Relaxed crystal structures

Cs2AgLuCl6 (Fm-3m), relaxed in r2SCAN+rVV10:
{"group": "Fm-3m", "cell": {"a": 10.534}, "sites": [["Cs", "8c", 0.25, 0.25, 0.25], ["Ag", "4a", 0, 0, 0], ["Lu", "4b", 0.5, 0.5, 0.5], ["Cl", "24e", 0.2563, 0, 0]]}

Cs2CaCdCl6 (Fm-3m), relaxed in r2SCAN+rVV10:
{"group": "Fm-3m", "cell": {"a": 10.582}, "sites": [["Cs", "8c", 0.25, 0.25, 0.25], ["Cd", "4a", 0, 0, 0], ["Ca", "4b", 0.5, 0.5, 0.5], ["Cl", "24e", 0.2463, 0, 0]]}

Cs2CaBeCl6 (Fm-3m), relaxed in r2SCAN:
{"group": "Fm-3m", "cell": {"a": 10.158}, "sites": [["Cs", "8c", 0.25, 0.25, 0.25], ["Be", "4a", 0, 0, 0], ["Ca", "4b", 0.5, 0.5, 0.5], ["Cl", "24e", 0.2304, 0, 0]]}

Cs2CaZnCl6 (Fm-3m), relaxed in r2SCAN+rVV10:
{"group": "Fm-3m", "cell": {"a": 10.32}, "sites": [["Cs", "8c", 0.25, 0.25, 0.25], ["Zn", "4a", 0, 0, 0], ["Ca", "4b", 0.5, 0.5, 0.5], ["Cl", "24e", 0.2386, 0, 0]]}
